Relaxed crystal structures

MnFeAs (Pnma), relaxed in r2SCAN:
{"group": "Pnma", "cell": {"a": 6.508, "b": 3.666, "c": 7.297}, "sites": [["Mn", "4c", 0.0486, 0.25, 0.1695], ["Fe", "4c", 0.1187, 0.25, 0.5536], ["As", "4c", 0.2453, 0.25, 0.8655]]}

FeCoAs (Pnma), relaxed in r2SCAN:
{"group": "Pnma", "cell": {"a": 6.277, "b": 3.607, "c": 6.73}, "sites": [["Fe", "4c", 0.0312, 0.25, 0.1409], ["Co", "4c", 0.1389, 0.25, 0.5538], ["As", "4c", 0.2774, 0.25, 0.862]]}

MnPdAs (Pnma), relaxed in r2SCAN:
{"group": "Pnma", "cell": {"a": 6.451, "b": 3.882, "c": 7.682}, "sites": [["Mn", "4c", 0.0405, 0.25, 0.1867], ["Pd", "4c", 0.1399, 0.25, 0.5707], ["As", "4c", 0.2354, 0.25, 0.8826]]}

Fe2As (P21/c), relaxed in r2SCAN:
{"group": "P2_1/c", "cell": {"a": 4.171, "b": 6.647, "c": 6.058, "beta": 97.82}, "sites": [["Fe", "4e", 0.1988, 0.1851, 0.0141], ["Fe", "4e", 0.2533, 0.5328, 0.8692], ["As", "4e", 0.2618, 0.6097, 0.2659]]}

MnRuAs (Pnma), relaxed in r2SCAN:
{"group": "Pnma", "cell": {"a": 6.368, "b": 3.899, "c": 7.251}, "sites": [["Mn", "4c", 0.024, 0.25, 0.1737], ["Ru", "4c", 0.1556, 0.25, 0.5595], ["As", "4c", 0.2769, 0.25, 0.8718]]}

MnRhAs (Pnma), relaxed in r2SCAN:
{"group": "Pnma", "cell": {"a": 6.343, "b": 3.894, "c": 7.323}, "sites": [["Mn", "4c", 0.0329, 0.25, 0.1738], ["Rh", "4c", 0.1523, 0.25, 0.5589], ["As", "4c", 0.2601, 0.25, 0.8751]]}

MnNiAs (Pnma), relaxed in r2SCAN:
{"group": "Pnma", "cell": {"a": 7.896, "b": 3.694, "c": 5.917}, "sites": [["Mn", "4c", 0.0989, 0.25, 0.8199], ["Ni", "4c", 0.3864, 0.25, 0.0018], ["As", "4c", 0.1454, 0.25, 0.2521]]}

Fe2As (Pnma), relaxed in r2SCAN:
{"group": "Pnma", "cell": {"a": 8.27, "b": 3.258, "c": 6.115}, "sites": [["Fe", "4c", 0.0789, 0.25, 0.8526], ["Fe", "4c", 0.3925, 0.25, 0.031], ["As", "4c", 0.1557, 0.25, 0.2471]]}

MnFeAs (Pnma), relaxed in r2SCAN:
{"group": "Pnma", "cell": {"a": 7.907, "b": 3.617, "c": 6.291}, "sites": [["Mn", "4c", 0.0964, 0.25, 0.8321], ["Fe", "4c", 0.4002, 0.25, 0.0021], ["As", "4c", 0.1502, 0.25, 0.2374]]}

MnCoAs (Pnma), relaxed in r2SCAN:
{"group": "Pnma", "cell": {"a": 7.771, "b": 3.734, "c": 5.777}, "sites": [["Mn", "4c", 0.0919, 0.25, 0.8298], ["Co", "4c", 0.3843, 0.25, 0.0169], ["As", "4c", 0.1528, 0.25, 0.2761]]}
